Relaxed structures from a DFT study of an O vacancy near the interface of amorphous Al2O3 on amorphous InGa3Zn2O8

They can include metastable forms and reference structures, such as a clean host or a free molecule. Learned potentials proposed many of the starting structures, and made any amorphous part.

A reaction's end (Al52Ga30HIn10O157Zn20, charge +1), relaxed in r2SCAN:
270
Lattice="11 0 0 0 11 0 0 0 25.3497" pbc="T T T"
Ga 8.357 3.912 0.234
O 7.866 9.396 0.228
O 0.282 9.92 0.287
In 2.516 3.91 0.431
Zn 7.559 0.352 0.723
Zn 3.614 0.678 0.684
O 5.602 7.194 0.72
Ga 9.584 9.109 0.93
Ga 5.537 5.24 0.971
Ga 3.432 7.345 1.015
O 5.791 3.204 1.211
O 3.678 5.473 1.167
O 8.946 5.469 1.155
O 1.509 7.738 1.21
In 10.978 6.203 1.257
O 8.975 2.821 1.61
O 2.989 2.293 1.666
Zn 10.918 2.882 1.686
O 3.296 10.092 1.713
O 0.36 1.002 1.771
Zn 1.44 9.72 1.903
O 8.973 10.572 2.143
O 6.257 0.362 2.185
O 0.777 4.469 2.322
O 9.848 7.811 2.322
Ga 6.018 2.107 2.627
O 5.991 5.508 2.813
Zn 8.286 6.407 2.752
O 3.923 7.813 2.792
O 7.245 7.998 3.102
Ga 10.274 0.403 3.16
Zn 8.687 3.665 3.276
Ga 2.8 2.015 3.444
Ga 5.612 7.283 3.354
Ga 3.853 9.853 3.436
In 7.274 10.015 3.463
O 0.36 9.847 3.591
O 4.62 2.549 3.862
Zn 4.74 4.586 3.91
O 0.907 6.718 3.877
O 7.255 2.467 3.952
Ga 10.686 8.091 3.953
O 2.873 0.344 4.109
Ga 1.235 4.807 4.077
O 9.972 1.871 4.293
O 8.701 5.241 4.291
Zn 2.754 7.137 4.316
O 5.411 9.755 4.396
O 1.732 2.941 4.577
O 3.071 5.218 4.679
O 8.623 10.694 4.94
O 2.942 8.908 5.029
Zn 1.602 10.348 5.088
Ga 8.264 1.531 5.224
O 5.168 7.204 5.183
Ga 5.425 2.438 5.571
O 5.84 4.248 5.642
O 10.03 8.044 5.639
O 0.479 4.689 5.819
Zn 10.659 2.906 5.874
Ga 4.61 8.841 5.967
O 6.603 1.147 6.126
In 7.758 4.982 6.164
Zn 4.748 5.865 6.441
O 8.708 2.868 6.526
In 2.4 3.872 6.525
Zn 10.712 6.337 6.555
O 3.973 2.398 6.735
In 9.06 9.578 6.691
O 0.595 10.349 6.674
O 4.49 10.432 6.997
O 7.033 9.153 7.181
O 0.917 2.452 7.449
O 9.129 5.772 7.427
O 1.308 7.067 7.403
Ga 6.27 10.806 7.402
Zn 1.621 0.637 7.627
O 6.286 5.963 7.672
Ga 0.85 8.768 7.697
O 3.578 5.087 7.757
O 4.191 8.004 7.77
O 8.78 0.246 8.104
Ga 4.402 1.89 8.446
O 10.124 8.917 8.439
In 7.988 2.211 8.508
O 6.084 1.156 8.719
Zn 2.796 6.682 8.694
In 6.145 7.807 8.749
Ga 3.829 9.738 8.667
O 3.094 0.716 8.898
O 2.017 9.446 8.904
Ga 5.447 4.811 8.971
Ga 0.343 2.674 9.227
O 7.129 3.994 9.202
Zn 8.823 5.064 9.159
O 9.635 3.206 9.559
O 4.469 3.283 9.632
O 5.45 9.683 9.608
O 0.169 0.871 9.824
O 1.56 3.924 9.842
Ga 9.529 10.927 9.805
Ga 9.535 7.938 9.853
O 4.864 6.266 9.997
O 7.774 7.492 9.968
O 10.086 6.239 10.192
Zn 1.794 10.944 10.307
Zn 6.229 0.209 10.605
O 8.171 0.997 10.608
O 2.043 6.823 10.597
Ga 3.058 3.312 10.791
O 9.798 9.463 10.999
In 0.63 5.338 11.177
O 2.892 9.773 11.32
O 2.395 1.736 11.488
Zn 7.926 6.314 11.495
In 9.015 2.624 11.699
Ga 4.494 6.207 11.799
Ga 2.198 8.198 11.826
O 5.248 0.937 12.077
O 0.039 3.399 12.123
O 3.599 4.538 12.086
O 8.651 4.694 12.106
Zn 3.546 0.198 12.423
O 6.185 6.533 12.453
Ga 0.968 1.671 12.732
Ga 9.836 8.998 12.824
O 3.567 7.431 12.881
O 8.7 7.553 12.962
O 0.652 8.288 12.952
O 10.129 1.22 13.064
O 7.304 2.835 13.205
O 0.654 5.624 13.292
O 1.828 0.148 13.49
Ga 6.9 7.888 13.491
Ga 6.218 1.402 13.611
O 7.005 9.663 13.562
Al 8.087 4.314 13.714
Zn 3.441 3.864 13.835
Al 0.185 4.056 13.889
O 1.556 2.877 14.055
Al 0.678 7.074 14.25
O 9.858 9.879 14.447
O 4.649 2.32 14.551
O 9.566 3.872 14.594
H 3.958 1.631 14.682
Al 3.78 7.501 14.688
Ga 9.813 0.728 14.814
O 7.514 5.627 14.764
O 4.172 5.659 14.954
O 5.753 7.575 15.032
O 3.414 9.336 14.994
Al 6.897 10.596 15.017
Al 2.053 10.526 15.099
O 2.107 6.923 15.229
O 10.391 7.253 15.425
Al 5.848 5.82 15.595
Al 8.778 6.532 15.779
O 8.327 0.276 15.936
Al 1.533 2.587 15.912
O 3.07 3.654 15.864
O 0.715 4.37 15.861
O 2.466 1.041 15.978
O 10.74 1.901 15.998
Al 2.425 5.318 15.951
Al 10.037 8.963 16.039
O 8.292 8.244 16.069
O 0.752 9.753 16.066
Al 4.63 3.009 16.283
O 5.883 9.847 16.287
Al 9.909 3.595 16.409
O 5.898 4.177 16.416
Al 4.198 9.442 16.598
Al 6.6 8.229 16.711
O 8.188 2.845 16.941
O 9.045 5.176 16.901
O 4.201 7.747 17.042
O 6.768 6.398 17.13
Al 7.416 4.408 17.342
Al 8.08 1.183 17.471
O 4.472 1.983 17.636
O 3.054 10.253 17.575
O 2.611 5.458 17.677
O 1.668 2.618 17.821
Al 1.304 9.681 17.771
Al 2.832 1.062 17.925
O 10.284 9.137 18.071
O 10.425 3.503 18.222
Al 3.027 7.107 18.205
O 6.648 0.593 18.304
O 1.526 8.026 18.256
Al 1.296 4.398 18.428
O 6.916 8.575 18.423
O 9.489 0.834 18.494
Al 0.043 1.836 18.545
O 1.062 0.259 18.572
O 0.197 5.774 18.587
Al 7.337 6.874 18.909
Al 9.552 5.097 18.977
Al 10.863 7.476 18.961
O 7.614 4.803 19.057
O 9.084 6.91 19.057
Al 5.296 1.57 19.207
Al 9.566 10.258 19.343
Al 6.489 10.072 19.397
O 3.563 0.965 19.642
O 4.841 9.372 19.683
O 3.582 6.848 19.831
O 6.093 2.937 20.12
O 1.983 4.292 20.115
O 6.07 6.468 20.08
O 8.079 10.064 20.222
O 0.59 1.927 20.257
Al 1.098 0.181 20.488
Al 6.251 4.728 20.533
O 5.862 0.488 20.619
O 2.223 9.784 20.582
O 9.886 4.743 20.689
O 0.299 7.528 20.68
Al 5.025 7.859 20.685
Al 3.903 10.504 20.688
O 10.561 10.339 20.763
Al 3.051 5.538 20.865
Al 1.401 3.057 21.279
O 4.477 4.615 21.384
Al 6.689 1.846 21.494
Al 0.146 5.866 21.564
Al 1.84 8.191 21.555
O 6.374 8.597 21.636
O 3.694 8.254 21.915
Al 7.724 9.594 21.905
O 8.364 2.373 21.979
O 7.287 4.908 22.035
O 1.902 6.291 21.96
Al 8.973 4.245 22.162
O 1.116 0.431 22.278
O 2.787 2.47 22.26
O 0.501 4.012 22.414
O 4.032 10.972 22.482
Al 10.732 10.204 22.602
Al 4.231 3.415 22.67
O 9.211 9.081 22.727
O 5.725 2.486 22.844
O 9.869 6.062 22.782
O 7.214 0.125 22.857
O 0.924 8.863 23.047
Al 2.589 0.845 23.058
O 5.082 6.409 23.4
Al 8.548 1.39 23.475
Al 6.658 5.791 23.453
Al 4.293 7.93 23.513
Al 5.484 10.825 23.539
Al 9.325 7.498 23.568
O 10.048 0.502 23.879
O 9.327 3.787 23.954
Al 0.09 3.993 24.093
O 7.657 7.134 24.059
O 5.462 9.166 24.163
O 4.11 3.511 24.428
O 2.166 0.568 24.708
O 2.958 8.024 24.655
Al 5.767 2.625 24.775
O 6.69 4.596 24.829
Al 1.135 8.408 24.796
O 5.183 0.892 24.906
O 7.591 1.941 24.873
O 0.973 5.193 25.011
O 10.349 7.725 24.999
O 0.569 2.616 25.091
Al 6.654 8.217 25.087
Al 0.458 0.771 25.243

A reaction's end (Al52Ga30HIn10O157Zn20, charge +1), relaxed in HSE06:
270
Lattice="11 0 0 0 11 0 0 0 25.3497" pbc="T T T"
Ga 8.38 3.939 0.219
O 7.884 9.379 0.212
O 0.288 9.914 0.275
In 2.546 3.903 0.404
Zn 7.555 0.325 0.695
Zn 3.612 0.683 0.664
O 5.618 7.199 0.682
Ga 5.554 5.252 0.942
Ga 9.595 9.094 0.923
Ga 3.447 7.339 0.987
O 3.697 5.472 1.12
O 8.957 5.493 1.137
O 5.811 3.196 1.197
In 10.985 6.198 1.228
O 1.521 7.726 1.178
O 8.986 2.857 1.599
O 0.354 1.006 1.736
O 2.986 2.305 1.664
Zn 10.935 2.893 1.652
O 3.289 10.134 1.747
Zn 1.447 9.699 1.889
O 8.983 10.547 2.144
O 6.288 0.357 2.179
O 0.749 4.491 2.334
O 9.875 7.801 2.315
Ga 6.042 2.097 2.61
O 5.989 5.522 2.781
Zn 8.302 6.408 2.758
O 3.939 7.823 2.752
Ga 10.295 0.395 3.122
O 7.248 8.003 3.095
Zn 8.675 3.649 3.284
Ga 5.616 7.293 3.33
Ga 2.82 2.011 3.444
Ga 3.848 9.889 3.46
In 7.283 10.009 3.461
O 0.367 9.843 3.586
O 4.647 2.536 3.85
Zn 4.763 4.574 3.884
O 0.935 6.736 3.901
O 7.263 2.428 3.96
Ga 10.697 8.088 3.954
O 2.851 0.357 4.144
Ga 1.257 4.825 4.071
O 9.985 1.822 4.29
O 8.68 5.226 4.296
Zn 2.793 7.143 4.278
O 5.416 9.768 4.393
O 1.757 2.957 4.561
O 3.098 5.217 4.654
O 2.953 8.916 5.012
O 8.583 10.66 4.977
Zn 1.583 10.322 5.117
Ga 8.29 1.501 5.232
O 5.146 7.22 5.152
Ga 5.469 2.446 5.555
O 5.877 4.256 5.613
O 10.008 8.013 5.625
O 0.51 4.681 5.811
Zn 10.679 2.902 5.856
Ga 4.606 8.845 5.961
O 6.636 1.177 6.177
In 7.776 4.967 6.181
Zn 4.767 5.856 6.4
O 8.744 2.844 6.517
In 2.424 3.833 6.497
Zn 10.726 6.322 6.55
O 4.031 2.414 6.728
In 9.076 9.54 6.708
O 0.555 10.271 6.702
O 4.526 10.425 7.001
O 7.058 9.147 7.243
O 0.931 2.442 7.442
O 9.151 5.733 7.442
Ga 6.296 10.799 7.401
O 1.282 7.04 7.485
Zn 1.497 0.577 7.739
O 3.591 5.063 7.716
O 6.269 5.988 7.66
O 4.184 8.021 7.768
Ga 0.82 8.73 7.79
O 8.807 0.222 8.113
Ga 4.42 1.87 8.432
In 7.992 2.177 8.487
O 10.075 8.82 8.494
Zn 2.827 6.664 8.696
Ga 3.832 9.751 8.661
O 6.091 1.116 8.751
In 6.12 7.802 8.771
O 3.108 0.71 8.882
Ga 5.394 4.803 8.912
O 2.011 9.492 8.911
O 7.08 3.957 9.056
Ga 0.326 2.698 9.197
Zn 8.746 5.059 9.161
O 9.613 3.187 9.559
O 4.447 3.267 9.619
O 0.196 0.851 9.738
O 5.42 9.658 9.66
Ga 9.546 10.896 9.811
O 1.525 3.936 9.852
Ga 9.421 7.873 9.916
O 4.749 6.236 9.956
O 7.693 7.329 10.001
Zn 1.862 0.002 10.348
O 9.904 6.165 10.431
Zn 6.264 0.184 10.63
O 8.2 0.973 10.616
O 1.938 6.891 10.605
Ga 3.032 3.328 10.767
O 9.713 9.421 11.014
In 0.636 5.379 11.209
O 2.877 9.768 11.367
O 2.422 1.737 11.488
Zn 7.921 6.147 11.649
In 9.131 2.559 11.681
Ga 4.433 6.203 11.771
Ga 2.118 8.222 11.879
O 10.97 3.553 12.133
O 3.543 4.546 12.069
O 5.364 0.866 12.211
O 8.05 4.289 12.201
O 6.106 6.596 12.406
Zn 3.635 0.127 12.493
Ga 1.082 1.616 12.795
O 10.291 1.171 12.912
O 3.506 7.42 12.866
Ga 9.775 8.995 12.854
O 8.591 7.564 12.985
O 0.588 8.332 13.042
O 0.636 5.711 13.337
Ga 6.783 7.948 13.431
O 1.946 0.127 13.518
O 6.902 9.729 13.617
Ga 6.185 1.407 13.756
O 7.922 2.156 13.787
Zn 3.616 3.748 13.8
Al 8.038 4.003 13.917
Al 0.231 4.113 13.885
O 1.571 2.906 14.014
Al 0.602 7.112 14.365
O 9.68 10.004 14.399
O 5.197 2.822 14.469
Ga 9.556 0.979 14.641
O 9.634 3.994 14.607
Al 3.732 7.477 14.648
O 7.437 5.445 14.813
H 6.042 0.541 15.046
O 4.124 5.671 14.97
O 5.71 7.534 15.019
O 3.395 9.285 15.028
Al 2.049 10.521 15.132
O 2.078 6.927 15.283
Al 7.213 10.092 15.288
O 10.218 7.354 15.458
Al 5.809 5.767 15.576
O 3.121 3.58 15.804
O 10.676 1.973 15.879
Al 1.536 2.589 15.874
O 0.78 4.381 15.863
Al 2.487 5.271 15.911
Al 8.59 6.596 15.867
O 8.353 0.269 16.008
O 2.368 1.02 16.019
O 8.091 8.48 15.984
Al 9.97 9.102 16
O 0.708 9.735 16.016
Al 4.727 2.998 16.197
Al 9.954 3.647 16.4
O 5.853 9.791 16.404
Al 4.17 9.444 16.613
O 5.795 4.31 16.675
O 8.158 2.879 16.906
O 9.075 5.203 16.916
Al 6.356 8.146 16.874
O 6.953 6.451 17.065
O 4.358 7.766 17.165
Al 7.428 4.437 17.364
Al 8.09 1.224 17.488
O 4.507 1.932 17.542
O 3.002 10.24 17.548
O 2.667 5.453 17.644
Al 1.251 9.692 17.735
O 1.666 2.633 17.806
Al 2.838 1.073 17.868
O 10.286 9.174 18.051
O 10.43 3.515 18.206
Al 3.048 7.099 18.196
O 1.55 8.038 18.215
O 6.682 0.598 18.326
Al 1.353 4.408 18.399
O 9.502 0.889 18.506
O 6.928 8.53 18.51
O 1.042 0.262 18.568
Al 0.064 1.862 18.553
O 0.252 5.776 18.577
Al 9.605 5.106 18.949
Al 10.911 7.482 18.939
Al 7.413 6.864 18.985
Al 5.307 1.574 19.148
O 7.649 4.857 19.07
O 9.152 6.927 19.052
Al 9.593 10.306 19.332
Al 6.503 10.071 19.431
O 3.576 0.988 19.586
O 4.833 9.398 19.657
O 3.59 6.852 19.824
O 6.109 2.945 20.087
O 2.015 4.301 20.101
O 6.077 6.464 20.083
O 8.111 10.116 20.215
O 0.619 1.937 20.254
Al 1.113 0.187 20.473
Al 6.253 4.727 20.53
O 5.846 0.504 20.61
O 2.252 9.808 20.585
O 9.914 4.755 20.669
O 0.346 7.537 20.655
Al 5.034 7.881 20.65
Al 3.924 10.548 20.656
O 10.582 10.342 20.753
Al 3.072 5.546 20.864
Al 1.427 3.072 21.264
O 4.491 4.613 21.386
Al 6.698 1.859 21.463
Al 0.172 5.877 21.54
Al 1.868 8.204 21.539
O 6.401 8.644 21.555
O 3.716 8.249 21.898
Al 7.753 9.617 21.885
O 8.373 2.381 21.963
O 7.304 4.909 22.021
O 1.921 6.295 21.954
Al 8.998 4.259 22.142
O 1.121 0.438 22.266
O 2.799 2.472 22.252
O 0.519 4.019 22.397
O 4.04 10.985 22.463
Al 10.75 10.209 22.585
Al 4.25 3.402 22.658
O 9.228 9.086 22.708
O 7.23 0.13 22.837
O 5.742 2.479 22.828
O 9.89 6.074 22.751
Al 2.594 0.843 23.04
O 0.94 8.866 23.033
Al 6.676 5.79 23.437
O 5.111 6.425 23.384
Al 8.555 1.395 23.453
Al 9.347 7.505 23.543
Al 4.311 7.937 23.496
Al 5.497 10.839 23.505
O 10.054 0.503 23.859
O 9.343 3.804 23.937
O 7.677 7.138 24.021
Al 0.108 3.985 24.071
O 5.491 9.173 24.119
O 4.133 3.498 24.413
O 2.98 8.043 24.642
O 2.171 0.564 24.688
Al 5.791 2.612 24.763
O 6.708 4.604 24.82
Al 1.147 8.412 24.778
O 5.197 0.883 24.89
O 7.608 1.932 24.857
O 0.991 5.164 25.012
O 10.364 7.724 24.978
Al 6.67 8.214 25.048
O 0.58 2.608 25.065
Al 0.462 0.767 25.218

A reaction's end (Al52Ga30HIn10O157Zn20, charge +1), relaxed in HSE06:
270
Lattice="11 0 0 0 11 0 0 0 25.3497" pbc="T T T"
Ga 8.371 3.941 0.218
O 7.87 9.381 0.223
O 0.282 9.917 0.273
In 2.539 3.909 0.397
Zn 7.534 0.328 0.699
Zn 3.606 0.691 0.672
O 5.61 7.195 0.688
Ga 9.587 9.103 0.921
Ga 5.544 5.247 0.951
Ga 3.446 7.341 0.988
O 3.688 5.473 1.124
O 8.953 5.495 1.135
O 5.799 3.201 1.197
In 10.98 6.204 1.236
O 1.517 7.73 1.184
O 8.986 2.857 1.591
Zn 10.934 2.897 1.643
O 0.349 1.012 1.735
O 2.976 2.315 1.663
O 3.292 10.122 1.731
Zn 1.444 9.711 1.881
O 8.977 10.559 2.142
O 6.277 0.37 2.194
O 0.737 4.495 2.337
O 9.867 7.814 2.317
Ga 6.036 2.115 2.618
Zn 8.298 6.419 2.747
O 5.984 5.522 2.789
O 3.94 7.819 2.756
Ga 10.283 0.413 3.123
O 7.246 8.007 3.094
Zn 8.687 3.662 3.271
Ga 5.617 7.293 3.339
Ga 2.818 2.033 3.444
Ga 3.862 9.883 3.44
In 7.284 10.014 3.456
O 0.366 9.862 3.577
O 4.639 2.562 3.854
Zn 4.756 4.6 3.912
O 0.92 6.742 3.895
Ga 10.697 8.107 3.948
O 7.264 2.463 3.952
O 2.889 0.37 4.121
Ga 1.24 4.829 4.073
O 9.976 1.846 4.291
O 8.682 5.24 4.283
Zn 2.778 7.144 4.273
O 5.422 9.747 4.385
O 1.748 2.96 4.571
O 3.077 5.225 4.665
O 2.957 8.917 4.995
O 8.585 10.688 4.962
Zn 1.609 10.345 5.072
Ga 8.271 1.526 5.223
O 5.156 7.199 5.164
Ga 5.434 2.457 5.565
O 5.856 4.261 5.64
O 10.031 8.066 5.629
O 0.489 4.697 5.81
Zn 10.667 2.914 5.865
Ga 4.607 8.834 5.946
O 6.605 1.176 6.142
In 7.768 4.971 6.155
O 8.718 2.862 6.52
In 2.407 3.879 6.505
Zn 4.755 5.876 6.46
Zn 10.72 6.353 6.549
O 3.993 2.419 6.738
In 9.064 9.579 6.695
O 0.652 10.343 6.69
O 4.498 10.422 6.983
O 7.053 9.173 7.211
O 9.131 5.76 7.408
O 1.289 7.079 7.448
Ga 6.266 10.813 7.378
O 0.929 2.475 7.453
Zn 1.613 0.659 7.655
O 3.559 5.082 7.75
O 6.283 5.962 7.692
O 4.205 7.997 7.748
Ga 0.868 8.786 7.734
O 8.832 0.265 8.098
Ga 4.412 1.897 8.441
O 10.129 8.927 8.441
In 8.009 2.2 8.506
Ga 3.844 9.725 8.644
O 6.091 1.144 8.726
Zn 2.781 6.661 8.717
In 6.144 7.808 8.744
O 3.115 0.716 8.893
O 2.051 9.432 8.943
Ga 5.463 4.809 8.992
Zn 8.848 5.053 9.143
Ga 0.349 2.682 9.227
O 7.138 3.976 9.176
O 9.643 3.196 9.563
O 4.473 3.276 9.645
O 5.442 9.665 9.605
O 0.223 0.87 9.812
Ga 9.534 7.935 9.843
Ga 9.575 10.935 9.796
O 1.546 3.922 9.877
O 7.777 7.482 9.946
O 4.849 6.243 10.019
O 10.092 6.244 10.197
Zn 1.867 10.955 10.337
Zn 6.257 0.21 10.573
O 8.213 0.994 10.598
O 2.037 6.806 10.65
Ga 3.048 3.325 10.795
O 9.815 9.457 10.988
In 0.608 5.339 11.219
O 2.877 9.764 11.402
O 2.475 1.732 11.55
Zn 7.903 6.323 11.489
In 9.045 2.622 11.716
Ga 4.457 6.171 11.824
Ga 2.197 8.18 11.88
O 0.05 3.39 12.138
O 3.565 4.519 12.112
O 8.659 4.719 12.108
O 5.443 0.52 12.297
O 6.16 6.507 12.448
Zn 3.574 0.159 12.543
Ga 0.991 1.653 12.756
Ga 9.881 8.989 12.808
O 3.57 7.412 12.919
O 8.623 7.647 12.931
O 0.635 8.251 13
H 6.238 10.158 13.023
O 10.156 1.208 13.072
O 7.415 2.802 13.173
O 0.59 5.622 13.321
O 1.814 0.13 13.527
Ga 6.886 7.754 13.575
O 6.805 9.629 13.641
Al 8.111 4.324 13.715
Ga 6.249 1.508 13.781
Zn 3.482 3.608 13.79
Al 0.191 4.04 13.924
O 1.544 2.852 14.07
Al 0.624 7.042 14.321
O 9.775 9.883 14.412
O 4.874 2.504 14.486
O 9.565 3.864 14.61
Al 3.745 7.481 14.729
Ga 9.842 0.727 14.826
O 7.494 5.64 14.76
O 3.39 9.317 15.023
O 4.161 5.693 15.053
O 5.75 7.565 15.068
Al 2.038 10.531 15.138
Al 6.919 10.65 15.169
O 2.075 6.896 15.255
O 10.304 7.259 15.462
Al 5.83 5.791 15.658
Al 1.546 2.581 15.93
O 3.088 3.604 15.855
O 0.724 4.347 15.869
Al 2.498 5.278 15.932
Al 8.681 6.545 15.899
O 8.409 0.202 16.03
O 2.385 1.011 16.049
O 10.731 1.899 16.007
O 8.215 8.305 16.032
Al 9.971 8.991 16.024
O 0.691 9.758 16.053
Al 4.673 2.933 16.185
O 5.854 9.851 16.333
Al 9.922 3.581 16.416
O 5.876 4.191 16.527
Al 4.17 9.442 16.621
Al 6.544 8.23 16.754
O 8.191 2.804 16.949
O 9.03 5.135 16.922
O 6.851 6.423 17.114
O 4.237 7.752 17.075
Al 7.419 4.339 17.384
Al 8.117 1.166 17.525
O 4.491 1.933 17.585
O 3.012 10.227 17.583
O 2.619 5.453 17.666
O 1.669 2.624 17.845
Al 1.257 9.681 17.762
Al 2.833 1.054 17.905
O 10.275 9.138 18.081
O 10.421 3.495 18.231
Al 3.016 7.101 18.194
O 1.516 8.024 18.237
O 6.672 0.575 18.319
Al 1.315 4.399 18.413
O 9.51 0.848 18.549
O 6.914 8.558 18.455
O 1.046 0.25 18.591
Al 0.063 1.842 18.566
O 0.206 5.763 18.586
Al 7.351 6.861 18.925
Al 9.567 5.084 18.97
O 9.097 6.897 19.027
Al 10.871 7.466 18.95
O 7.616 4.801 19.075
Al 5.296 1.557 19.172
Al 6.495 10.059 19.431
Al 9.588 10.261 19.36
O 3.57 0.964 19.622
O 4.831 9.38 19.666
O 3.581 6.849 19.817
O 6.088 2.93 20.103
O 1.991 4.3 20.11
O 6.067 6.46 20.076
O 8.098 10.072 20.226
O 0.607 1.924 20.274
Al 1.101 0.176 20.494
Al 6.245 4.72 20.529
O 5.861 0.488 20.613
O 2.229 9.786 20.591
O 9.887 4.745 20.687
O 0.305 7.521 20.667
Al 5.021 7.863 20.659
Al 3.903 10.511 20.672
O 10.572 10.328 20.778
Al 3.058 5.543 20.857
Al 1.418 3.066 21.271
O 4.478 4.612 21.383
Al 6.689 1.848 21.473
Al 1.843 8.189 21.544
Al 0.155 5.861 21.551
O 6.38 8.622 21.581
O 1.909 6.296 21.949
O 3.701 8.248 21.899
Al 7.734 9.597 21.901
O 8.36 2.374 21.971
O 7.285 4.904 22.029
Al 8.972 4.247 22.152
O 1.118 0.422 22.284
O 2.792 2.466 22.257
O 0.519 4.024 22.402
O 4.034 10.975 22.47
Al 10.738 10.199 22.604
Al 4.242 3.4 22.656
O 9.214 9.078 22.726
O 7.221 0.12 22.848
O 5.73 2.471 22.833
O 9.883 6.061 22.773
Al 2.591 0.84 23.048
O 0.925 8.852 23.04
Al 6.662 5.791 23.442
O 5.096 6.423 23.385
Al 8.545 1.388 23.461
Al 4.302 7.938 23.495
Al 5.489 10.835 23.514
Al 9.338 7.496 23.555
O 10.044 0.501 23.868
O 9.334 3.792 23.939
O 7.666 7.136 24.03
Al 0.097 3.994 24.073
O 5.479 9.171 24.13
O 4.127 3.501 24.411
O 2.972 8.039 24.643
O 2.168 0.569 24.696
Al 5.781 2.613 24.765
O 6.7 4.604 24.823
Al 1.14 8.407 24.784
O 5.19 0.883 24.898
O 7.595 1.931 24.861
O 0.981 5.17 25.016
O 10.355 7.724 24.989
O 0.577 2.613 25.061
Al 6.661 8.213 25.056
Al 0.456 0.772 25.217
